Relaxed structures from a DFT study of these cases:
- an O vacancy with added 2 H near the interface of amorphous HfO2 on amorphous InGa3Zn2O8
- an O vacancy near the interface of amorphous HfO2 on amorphous InGa3Zn2O8

They can include metastable forms and reference structures, such as a clean host or a free molecule. Learned potentials proposed many of the starting structures, and made any amorphous part.

A periodic cell (Ga30H2Hf40In10O159Zn20, charge +1, net moment 1 μB), relaxed in r2SCAN:
261
Lattice="11 0 0 0 11 0 0 0 25.96" pbc="T T T"
O 6.292 8.387 0.003
Ga 0.857 4.843 0.198
O 0.613 1.319 0.367
Ga 1.815 9.345 0.545
O 4.514 5.734 0.724
O 4.299 10.977 0.66
O 0.55 8.031 0.804
O 3.453 8.448 0.91
Zn 4.766 1.881 0.976
O 10.264 5.826 0.952
In 9.72 2.426 1.078
O 7.686 9.956 1.328
Zn 7.271 0.842 1.728
O 1.828 5.504 1.681
O 7.178 5.859 1.707
Zn 7.085 7.963 1.782
In 9.78 9.815 1.823
O 1.027 10.355 1.924
Ga 1.396 1.285 2.114
O 6.214 2.602 2.141
Zn 5.716 4.561 2.072
Ga 4.511 9.759 2.09
O 3.152 2.015 2.162
Ga 0.503 6.77 2.27
O 9.047 7.783 2.321
O 0.585 3.026 2.363
In 3.465 6.761 2.449
O 9.329 0.854 2.47
O 8.89 3.711 2.541
Ga 8.896 5.595 2.514
Zn 2.625 3.831 2.672
O 5.24 8.063 2.85
O 5.776 0.04 3.01
O 1.7 7.847 3.168
O 4.241 4.883 3.353
O 3.338 10.158 3.455
Zn 7.557 2.853 3.616
O 10.585 5.787 3.559
Zn 4.056 1.001 3.678
Ga 1.502 9.659 3.716
Ga 0.163 4.056 3.87
O 10.322 9.63 3.985
O 1.175 0.749 4.052
O 8.168 6.043 4.272
In 10.09 0.782 4.494
O 1.898 4.25 4.545
In 9.081 7.93 4.479
Ga 6.752 10.624 4.492
Ga 5.472 7.843 4.696
O 7.12 8.858 4.693
O 3.491 6.886 4.846
O 8.034 0.942 4.956
O 10.224 2.942 5
O 6.616 3.535 5.097
Ga 3.465 5.033 5.125
O 3.707 1.926 5.266
Ga 7.228 5.168 5.54
O 1.667 9.363 5.591
O 5.91 6.413 5.734
O 5.915 0.197 6.035
In 1.934 1.173 6.004
Ga 2.785 8.03 6.082
Zn 5.082 2.868 6.153
O 4.592 8.681 6.309
O 9.787 7.875 6.44
O 10.822 0.298 6.556
Zn 0.048 9.3 6.665
Ga 7.486 1.084 6.784
Ga 10.46 3.362 6.762
O 4.069 4.503 6.792
Ga 4.779 10.336 7.149
O 8.016 5.136 7.238
O 10.602 5.114 7.207
O 1.064 2.602 7.278
O 3.094 0.022 7.43
Zn 5.729 7.292 7.4
O 6.336 2.301 7.577
O 9.107 2.296 7.571
Ga 9.181 6.569 7.583
O 2.056 7.425 7.667
O 8.331 10.744 7.844
Ga 9.963 0.624 8.205
Zn 1.004 5.832 8.178
O 7.491 7.582 8.222
O 0.458 9.779 8.646
In 7.725 3.615 8.67
Ga 4.213 4.705 8.685
O 5.791 10.136 8.657
O 4.57 6.705 8.837
Ga 7.534 9.347 8.877
Ga 2.238 10.364 8.921
Zn 1.799 2.66 8.965
O 3.762 2.928 9.126
Zn 5.41 1.75 9.191
O 10.279 6.768 9.18
O 6.006 4.645 9.441
Ga 2.884 7.408 9.39
O 2.439 5.471 9.534
O 3.444 9.179 9.644
O 1.885 0.808 9.947
Ga 10.853 8.583 9.949
O 9.877 0.997 10.042
O 7.127 2.238 10.136
O 9.086 9.092 10.088
In 6.309 6.571 10.154
O 8.996 4.002 10.528
O 6.545 8.673 10.538
O 4.768 0.719 10.624
Ga 9.665 5.737 10.632
O 1.391 7.742 10.604
Ga 4.989 9.891 10.553
O 1.282 3.184 10.745
H 7.324 10.599 10.697
Ga 8.155 0.856 10.8
Zn 0.456 0.379 11.129
In 3.268 2.006 11.207
O 8.181 6.585 11.198
Ga 1.977 4.886 11.347
Ga 8.162 8.419 11.563
Zn 7.361 3.357 11.736
O 3.618 4.029 11.714
O 0.092 5.299 11.673
O 5.173 6.648 11.919
O 0.179 9.579 11.856
In 10.475 3.13 11.957
O 4.74 9.539 12.351
Ga 1.155 8.021 12.494
O 7.939 1.51 12.553
Ga 4.835 5.019 12.572
H 8.774 9.826 12.622
O 10.888 1.27 12.792
O 2.147 6.288 12.82
O 2.762 0.899 12.883
O 6.318 4.062 13.088
Zn 5.731 8.115 13.148
O 10.593 7.354 13.348
O 7.681 8.335 13.323
O 1.254 3.6 13.406
Zn 10.226 10.415 13.423
Zn 3.494 10.202 13.556
O 9.672 4.134 13.744
Hf 0.276 5.447 13.846
O 2.156 8.609 14.004
Hf 1.528 1.797 14.159
Hf 7.275 0.942 14.363
O 4.294 5.233 14.386
Zn 9.04 7.532 14.581
Hf 3.191 6.932 14.704
O 8.814 10.727 14.813
O 5.595 2.062 14.887
O 4.959 7.932 14.921
O 0.448 10.771 14.978
Hf 5.693 4.055 15.152
O 6.004 10.606 15.316
O 8.388 2.212 15.444
O 1.657 5.687 15.353
O 3.198 10.589 15.443
O 2.959 2.387 15.543
O 10.073 5.959 15.55
O 7.287 5.131 15.637
O 0.364 2.144 15.813
Hf 9.091 4.165 15.799
O 7.973 7.963 16.113
Hf 1.534 9.48 16.134
Hf 4.48 0.929 16.224
Hf 9.895 0.852 16.154
Hf 6.145 8.86 16.439
O 2.694 7.714 16.58
O 10.959 8.113 16.676
O 10.924 4.139 17.028
O 5.365 4.017 17.112
Hf 0.674 6.218 17.074
Hf 1.779 2.995 17.173
O 10.117 10.395 17.525
O 5.921 1.227 17.641
O 5.464 7.207 17.563
O 8.419 4.287 17.713
Hf 9.115 8.521 17.758
O 2.099 10.185 17.846
O 9.469 1.831 17.921
O 3.457 1.893 17.936
Hf 6.824 5.633 17.862
O 7.448 9.701 17.922
O 4.863 9.761 17.853
O 2.155 4.848 18.002
Hf 3.659 8.092 18.436
O 0.99 1.821 18.602
O 8.222 6.872 18.673
Hf 5.254 2.851 18.846
Hf 10.035 3.655 18.901
O 10.729 5.781 18.887
O 1.638 7.532 18.961
Hf 6.4 10.972 19.248
Hf 10.059 0.436 19.291
Hf 2.643 0.512 19.357
O 6.072 4.773 19.48
O 10.126 8.452 19.546
O 3.822 6.472 19.681
O 6.902 2.099 19.818
Hf 1.768 5.64 19.922
O 4.609 0.94 20.01
O 3.228 9.437 20.07
O 8.344 10.818 20.134
O 8.828 4.539 20.248
O 0.767 10.791 20.192
O 0.7 3.934 20.323
Hf 9.456 6.507 20.448
O 9.831 2.104 20.488
O 4.155 3.454 20.452
Hf 0.951 8.777 20.523
O 6.121 9.752 20.936
O 2.338 1.631 21.146
Hf 4.726 5.332 21.209
Hf 7.608 3.267 21.303
O 0.402 6.8 21.258
O 8.043 7.691 21.309
Hf 0.537 2.331 21.547
O 2.64 5.593 21.748
Hf 8.092 9.63 21.821
Hf 4.351 9.048 21.868
O 10.257 9.482 21.93
Hf 4.19 2.02 22.024
O 6.629 4.902 22.011
O 5.287 7.189 22.021
O 2.276 8.437 22.144
O 6.211 2.146 22.506
O 9.14 5.716 22.451
O 4.197 10.965 22.517
O 4.229 3.985 22.914
Hf 7.241 6.675 22.947
O 8.686 2.832 22.959
O 0.462 3.502 23.14
Hf 1.621 6.759 23.087
O 0.418 0.945 23.229
O 7.217 8.7 23.504
O 8.665 10.768 23.496
Hf 10.654 10.16 23.744
Hf 9.63 4.408 23.901
O 3.161 1.72 24.025
O 0.305 8.202 23.954
O 4.281 8.925 24.008
Hf 7.096 2.196 24.409
O 3.099 6.366 24.403
O 0.31 5.794 24.523
O 5.796 5.965 24.464
Hf 3.916 10.861 24.558
O 6.059 0.307 24.672
Hf 1.256 2.186 24.666
O 8.494 6.518 24.72
Hf 4.132 4.484 24.806
O 1.92 10.284 24.947
O 8.024 3.907 25.101
Hf 7.491 9.969 25.161
O 5.414 3 25.403
Hf 10.185 7.361 25.401
Hf 4.639 7.458 25.351
O 10.665 3.493 25.526
O 2.322 3.821 25.485
O 9.599 9.412 25.515
Zn 7.187 5.475 25.811
O 8.192 1.252 25.884

A periodic cell (Ga30H2Hf40In10O159Zn20, charge +2), relaxed in r2SCAN:
261
Lattice="11 0 0 0 11 0 0 0 25.96" pbc="T T T"
Ga 0.869 4.839 0.2
O 0.63 1.323 0.365
Ga 1.82 9.354 0.543
O 4.526 5.733 0.722
O 4.293 10.978 0.653
O 0.516 8.075 0.835
O 10.284 5.832 0.947
O 3.454 8.449 0.903
Zn 4.78 1.877 0.975
In 9.738 2.425 1.074
O 7.715 9.95 1.314
Zn 7.294 0.837 1.71
O 1.841 5.511 1.677
O 7.187 5.855 1.707
Zn 7.092 7.963 1.768
In 9.806 9.796 1.814
O 1.06 10.368 1.933
Ga 1.415 1.29 2.11
O 6.231 2.605 2.132
Zn 5.724 4.56 2.069
Ga 4.513 9.76 2.081
O 3.17 2.018 2.164
Ga 0.519 6.777 2.271
O 9.038 7.772 2.33
O 0.607 3.033 2.359
In 3.479 6.757 2.445
O 9.354 0.845 2.452
O 8.915 3.715 2.539
Ga 8.908 5.603 2.513
Zn 2.639 3.831 2.683
O 5.246 8.063 2.843
O 5.789 0.039 2.975
O 1.725 7.852 3.163
O 4.251 4.882 3.362
O 3.368 10.155 3.476
Zn 7.57 2.854 3.599
O 10.601 5.796 3.557
Zn 4.077 1.004 3.677
Ga 1.53 9.662 3.717
Ga 0.172 4.063 3.861
O 10.325 9.625 3.989
O 1.187 0.751 4.055
O 8.194 6.03 4.287
In 10.098 0.782 4.474
In 9.074 7.932 4.479
Ga 6.76 10.619 4.455
O 1.903 4.248 4.561
Ga 5.467 7.843 4.689
O 7.112 8.856 4.703
O 8.034 0.946 4.918
O 3.493 6.883 4.855
O 10.239 2.943 4.994
O 6.646 3.512 5.107
Ga 3.474 5.031 5.138
O 3.709 1.958 5.247
Ga 7.235 5.157 5.534
O 1.659 9.344 5.592
O 5.901 6.389 5.697
O 5.893 0.211 5.977
In 1.932 1.23 5.989
Zn 5.079 2.892 6.14
Ga 2.772 8.016 6.085
O 4.589 8.665 6.334
O 10.819 0.319 6.548
O 9.743 7.895 6.461
Zn 0.024 9.32 6.627
Ga 7.456 1.112 6.726
Ga 10.456 3.371 6.752
O 4.081 4.514 6.825
Ga 4.761 10.354 7.098
O 10.578 5.127 7.208
O 1.066 2.637 7.287
O 7.976 5.141 7.261
O 3.081 0.042 7.401
Zn 5.654 7.203 7.376
O 6.313 2.306 7.565
O 9.098 2.312 7.554
Ga 9.175 6.549 7.571
O 2.061 7.392 7.673
O 8.303 10.761 7.772
Ga 9.925 0.635 8.173
Zn 1.008 5.798 8.168
O 7.411 7.569 8.212
O 0.463 9.768 8.614
O 5.779 10.298 8.631
In 7.706 3.581 8.662
Ga 4.215 4.652 8.737
Ga 7.47 9.361 8.743
O 4.566 6.642 8.874
Ga 2.234 10.341 8.877
Zn 1.783 2.626 8.985
O 3.766 2.873 9.143
Zn 5.419 1.614 9.155
O 10.229 6.776 9.197
Ga 2.871 7.382 9.397
O 6.028 4.594 9.566
O 2.403 5.453 9.553
O 3.465 9.161 9.592
Ga 10.813 8.573 9.882
O 1.922 0.763 9.956
O 9.892 0.985 10.018
O 9.049 9.173 9.95
O 7.17 2.074 10.077
In 6.335 6.593 10.135
O 8.899 4.064 10.527
O 6.506 8.758 10.461
O 1.37 7.788 10.592
Ga 4.943 9.903 10.564
O 4.823 0.729 10.721
O 1.222 3.154 10.747
Ga 9.606 5.783 10.673
Ga 8.248 0.863 10.914
Zn 0.463 0.348 11.097
In 3.275 1.997 11.213
O 8.175 6.734 11.252
Ga 1.923 4.845 11.354
Ga 8.127 8.592 11.436
H 7.734 10.507 11.495
Zn 7.219 3.387 11.6
O 3.593 4.035 11.691
O 0.038 5.289 11.683
O 0.017 9.542 11.846
O 5.22 6.652 11.913
In 10.379 3.13 11.962
O 4.717 9.519 12.355
Ga 1.117 8.013 12.473
O 8.037 1.76 12.561
Ga 4.801 5.029 12.555
O 10.903 1.27 12.747
O 2.124 6.285 12.804
O 2.735 0.893 12.888
O 6.27 4.045 13.057
Zn 5.696 8.093 13.141
O 7.743 8.557 13.252
O 1.279 3.62 13.374
O 10.597 7.332 13.386
Zn 10.338 10.444 13.424
Zn 3.475 10.203 13.556
O 9.694 4.112 13.784
H 7.916 9.376 13.771
Hf 0.291 5.417 13.86
O 2.128 8.615 13.971
Hf 1.501 1.825 14.143
Hf 7.231 1.05 14.29
O 4.295 5.258 14.377
O 8.781 10.74 14.574
Hf 3.172 6.942 14.691
Zn 9.266 7.53 14.753
O 5.543 2.086 14.881
O 4.963 7.933 14.91
O 0.453 10.8 15.021
Hf 5.708 4.085 15.139
O 6.055 10.626 15.268
O 1.673 5.679 15.359
O 8.328 2.183 15.461
O 3.218 10.541 15.45
O 2.897 2.329 15.559
O 7.327 5.109 15.634
O 10.112 5.904 15.6
O 0.244 2.205 15.742
Hf 9.136 4.109 15.838
O 8.006 8.072 16.029
Hf 9.851 0.834 16.098
Hf 1.54 9.48 16.149
Hf 4.48 0.901 16.238
Hf 6.125 8.882 16.433
O 2.691 7.712 16.569
O 10.94 8.098 16.64
O 5.369 4.025 17.1
O 10.951 4.133 17.074
Hf 0.707 6.215 17.103
Hf 1.759 2.981 17.177
O 10.068 10.389 17.475
O 5.929 1.224 17.633
O 5.487 7.217 17.555
O 8.423 4.272 17.729
Hf 9.095 8.52 17.775
O 4.814 9.787 17.769
O 9.492 1.835 17.869
O 3.462 1.888 17.937
Hf 6.824 5.611 17.863
O 7.412 9.67 17.942
O 2.067 10.176 17.858
O 2.182 4.826 18.006
Hf 3.666 8.081 18.433
O 0.987 1.775 18.573
O 8.231 6.861 18.641
Hf 5.253 2.849 18.839
Hf 10.039 3.653 18.923
O 10.742 5.775 18.901
O 1.648 7.512 18.941
Hf 10.098 0.442 19.244
Hf 6.434 0.001 19.267
Hf 2.665 0.501 19.363
O 6.088 4.757 19.483
O 10.141 8.453 19.528
O 3.836 6.465 19.674
O 6.916 2.097 19.805
Hf 1.783 5.621 19.93
O 4.628 0.939 20.005
O 3.255 9.431 20.049
O 8.385 10.818 20.11
O 0.778 10.786 20.194
O 0.721 3.909 20.311
O 8.839 4.544 20.265
O 9.849 2.093 20.457
O 4.165 3.453 20.451
Hf 9.47 6.507 20.458
Hf 0.96 8.772 20.521
O 6.144 9.767 20.929
O 2.349 1.627 21.129
Hf 4.737 5.332 21.217
Hf 7.6 3.273 21.303
O 0.418 6.795 21.254
O 8.049 7.691 21.291
Hf 0.541 2.306 21.548
O 2.655 5.589 21.749
Hf 8.12 9.632 21.808
Hf 4.37 9.05 21.866
O 10.282 9.454 21.928
Hf 4.196 2.025 22.03
O 6.638 4.909 22.014
O 5.298 7.193 22.013
O 2.295 8.435 22.125
O 6.218 2.147 22.498
O 9.157 5.736 22.459
O 4.207 10.967 22.509
O 8.7 2.833 22.936
O 4.243 3.988 22.915
Hf 7.252 6.686 22.949
O 0.473 3.494 23.127
Hf 1.639 6.761 23.09
O 0.433 0.94 23.223
O 7.226 8.71 23.485
O 8.687 10.767 23.476
Hf 10.677 10.151 23.742
Hf 9.649 4.401 23.888
O 3.172 1.721 24.014
O 0.343 8.201 23.965
O 4.289 8.925 24
Hf 7.104 2.199 24.405
O 3.111 6.366 24.403
O 0.323 5.79 24.516
O 5.808 5.972 24.462
Hf 3.926 10.861 24.552
O 6.071 0.309 24.668
Hf 1.269 2.186 24.663
O 8.496 6.546 24.726
Hf 4.145 4.485 24.81
O 1.925 10.287 24.94
O 8.035 3.917 25.077
Hf 7.509 9.97 25.148
Hf 4.649 7.462 25.349
O 5.427 2.999 25.4
Hf 10.2 7.355 25.395
O 10.675 3.494 25.519
O 2.334 3.82 25.481
O 9.61 9.411 25.491
Zn 7.203 5.478 25.809
O 8.207 1.258 25.871
O 6.297 8.399 25.954

A periodic cell (Ga30H2Hf40In10O159Zn20, charge +4), relaxed in r2SCAN:
261
Lattice="11 0 0 0 11 0 0 0 25.96" pbc="T T T"
Ga 0.909 4.905 0.172
O 0.677 1.438 0.444
Ga 1.886 9.394 0.562
O 4.452 10.949 0.645
O 4.595 5.734 0.752
Zn 4.929 1.851 0.931
O 10.354 5.881 0.946
O 0.522 8.164 0.869
O 3.512 8.467 0.912
In 9.739 2.45 1.032
O 7.801 9.938 1.324
O 1.918 5.634 1.612
O 7.279 5.861 1.724
Zn 7.393 0.822 1.771
Zn 7.181 7.967 1.775
In 9.886 9.79 1.853
Zn 5.795 4.573 2.028
O 1.141 10.413 1.951
Ga 1.51 1.347 2.145
O 3.291 2.004 2.066
Ga 4.629 9.791 2.111
O 6.276 2.639 2.195
Zn 2.789 3.887 2.235
Ga 0.576 6.843 2.278
O 9.453 0.864 2.442
O 9.116 7.772 2.389
O 0.919 3.183 2.53
O 8.981 3.706 2.53
Ga 9.002 5.59 2.549
In 3.568 6.823 2.452
O 5.375 8.107 2.846
O 5.906 0.071 3.015
O 1.806 7.888 3.197
O 4.207 4.805 3.305
O 3.473 10.24 3.485
Zn 4.229 1.12 3.629
O 10.702 5.823 3.565
Zn 7.618 2.934 3.65
Ga 1.646 9.717 3.708
O 1.252 0.783 4.04
Ga 0.438 4.189 4.013
O 10.364 9.651 4.052
O 8.28 6.009 4.337
In 10.155 0.827 4.466
In 9.128 7.932 4.529
Ga 6.823 10.661 4.537
Ga 5.603 7.844 4.716
O 3.765 6.925 4.755
O 7.197 8.905 4.784
O 8.084 1.03 4.907
O 10.412 3.004 5.016
O 3.778 2.183 5.131
Ga 3.67 5.026 5.088
O 1.847 4.714 5.179
O 6.84 3.532 5.296
O 1.762 9.369 5.574
Ga 7.403 5.22 5.703
O 6.055 6.446 5.83
In 2.05 1.315 5.89
O 5.91 0.339 6.016
Ga 2.907 8.034 5.952
Zn 5.168 2.892 6.22
O 4.68 8.743 6.352
O 10.902 0.32 6.512
O 9.815 7.84 6.519
Zn 0.082 9.29 6.527
Ga 7.482 1.327 6.689
Ga 10.542 3.367 6.795
O 4.132 4.503 6.861
Zn 1.746 5.198 7.148
Ga 4.799 10.427 7.139
O 1.233 2.705 7.226
O 3.109 0.136 7.311
O 8.139 5.316 7.45
O 2.208 7.145 7.39
O 9.114 2.382 7.504
O 10.823 5.042 7.466
Zn 5.7 7.321 7.466
O 8.266 10.836 7.64
O 6.366 2.381 7.733
Ga 9.633 6.443 7.678
Ga 9.921 0.65 8.025
O 0.523 9.536 8.536
O 7.073 7.931 8.673
Ga 2.215 10.269 8.674
In 7.82 3.638 8.757
Ga 4.348 4.541 8.798
Ga 7.358 9.717 8.804
O 5.663 10.545 8.807
Zn 1.975 2.377 8.893
O 4.628 6.528 8.894
Ga 2.879 7.18 9.144
O 2.497 5.175 9.188
O 3.924 2.747 9.288
O 3.48 9.05 9.261
Zn 5.535 1.532 9.416
O 9.961 7.059 9.459
O 6.121 4.568 9.74
O 10.072 0.949 9.777
O 2.082 0.614 9.88
Ga 0.144 8.418 9.942
O 7.357 2.046 10.269
In 6.268 6.672 10.279
O 8.317 9.974 10.408
O 1.61 7.433 10.521
O 1.068 2.96 10.559
O 8.795 4.285 10.649
Ga 4.46 9.841 10.678
Ga 1.752 4.696 10.813
Zn 0.522 0.426 11.034
Ga 8.526 0.778 10.957
Ga 9.527 6.003 10.993
O 4.727 0.629 11.133
In 3.106 1.956 11.346
O 5.957 8.822 11.337
Zn 6.983 3.627 11.467
O 8.045 6.996 11.47
O 0.153 5.271 11.562
O 0.264 9.426 11.583
O 3.224 4.001 11.739
Ga 7.774 8.811 11.729
H 6.138 0.582 11.892
In 10.325 3.159 11.915
O 5.027 6.378 11.902
O 3.398 9.142 12.12
O 9.831 1.075 12.301
O 6.984 0.506 12.435
Ga 1.448 7.997 12.446
O 1.851 0.866 12.674
Ga 4.484 4.867 12.697
Zn 4.925 8.042 12.861
O 5.885 3.626 12.973
O 2.261 6.389 13.038
O 10.677 7.248 13.184
Zn 10.311 10.228 13.153
O 8.63 9.164 13.326
O 0.938 3.397 13.364
O 9.488 4.36 13.507
Zn 2.868 10.31 13.498
Hf 0.375 5.384 13.78
H 8.207 9.774 14.021
O 1.867 8.631 14.298
Hf 6.559 0.938 14.389
Hf 1.131 1.733 14.457
O 4.276 5.145 14.53
Zn 9.4 7.507 14.674
O 4.925 7.892 14.752
Hf 3.13 6.871 14.863
O 0 10.777 14.901
O 4.914 1.9 15.112
O 7.527 2.545 15.122
O 8.054 10.823 15.088
O 2.592 0.06 15.219
O 10.268 2.252 15.22
Hf 5.71 3.84 15.182
O 5.48 10.426 15.221
O 1.642 5.579 15.383
Hf 8.985 4.029 15.541
O 10.122 5.777 15.501
O 7.198 5.146 15.581
O 2.206 2.64 15.758
O 8.042 8.006 15.947
Hf 9.459 0.697 16.125
Hf 1.269 9.52 16.179
Hf 6.146 8.742 16.293
Hf 4.196 0.444 16.548
O 2.559 7.795 16.645
O 10.828 8.01 16.586
Hf 0.6 6.115 17.04
O 0.032 3.969 17.07
O 5.364 3.985 17.134
O 5.459 7.17 17.421
O 10.324 10.337 17.41
O 5.877 1.118 17.631
Hf 1.857 3.147 17.58
O 8.454 4.242 17.55
O 4.807 9.687 17.623
O 2.355 10.392 17.648
Hf 6.818 5.547 17.744
Hf 9.056 8.467 17.764
O 7.439 9.69 17.845
O 9.279 1.706 17.865
O 3.463 1.886 18.033
O 2.226 5.089 18.011
Hf 3.642 8.071 18.427
O 0.868 1.694 18.587
O 8.195 6.833 18.591
Hf 5.306 2.807 18.832
Hf 9.952 3.577 18.796
O 10.711 5.765 18.859
O 1.641 7.638 19.045
Hf 10.182 0.421 19.212
Hf 6.531 0.016 19.278
O 6.12 4.734 19.443
Hf 2.708 0.45 19.456
O 10.092 8.43 19.525
O 3.859 6.494 19.672
O 6.984 2.076 19.786
Hf 1.762 5.713 19.945
O 4.686 0.93 20.04
O 3.396 9.474 20.003
O 0.834 3.87 20.117
O 0.848 10.693 20.144
O 8.452 10.786 20.09
O 8.834 4.507 20.174
O 9.888 2.078 20.439
O 4.195 3.439 20.43
Hf 9.433 6.465 20.411
Hf 0.87 8.738 20.611
O 6.198 9.774 20.928
O 2.355 1.629 21.145
Hf 4.768 5.324 21.165
Hf 7.635 3.276 21.3
O 0.376 6.75 21.287
O 8.066 7.685 21.286
Hf 0.567 2.397 21.52
O 2.674 5.593 21.736
Hf 8.14 9.629 21.813
Hf 4.416 9.048 21.852
O 10.296 9.455 21.949
Hf 4.238 2.028 22.025
O 6.65 4.906 21.986
O 5.328 7.186 22.015
O 2.341 8.418 22.081
O 9.134 5.675 22.398
O 6.254 2.155 22.483
O 4.224 10.966 22.509
O 8.74 2.851 22.936
O 4.272 3.998 22.895
Hf 7.271 6.676 22.932
O 0.528 3.553 23.112
Hf 1.707 6.764 23.103
O 0.451 0.989 23.234
O 7.279 8.7 23.493
O 8.709 10.798 23.47
Hf 10.697 10.194 23.749
Hf 9.674 4.44 23.89
O 3.226 1.752 24.028
O 0.434 8.252 23.98
O 4.319 8.929 24.008
Hf 7.172 2.188 24.384
O 3.17 6.36 24.413
O 0.367 5.828 24.495
O 5.862 5.963 24.479
O 6.127 0.32 24.629
Hf 3.987 10.876 24.553
Hf 1.321 2.206 24.675
O 8.589 6.507 24.685
Hf 4.215 4.484 24.784
O 1.977 10.377 24.987
O 8.102 3.9 25.107
Hf 7.55 9.974 25.156
O 5.507 3.009 25.384
Hf 10.255 7.395 25.383
Hf 4.706 7.476 25.358
O 10.734 3.536 25.517
O 2.399 3.843 25.541
O 9.643 9.426 25.461
Zn 7.285 5.489 25.817
O 8.234 1.252 25.893
O 6.369 8.385 25.953
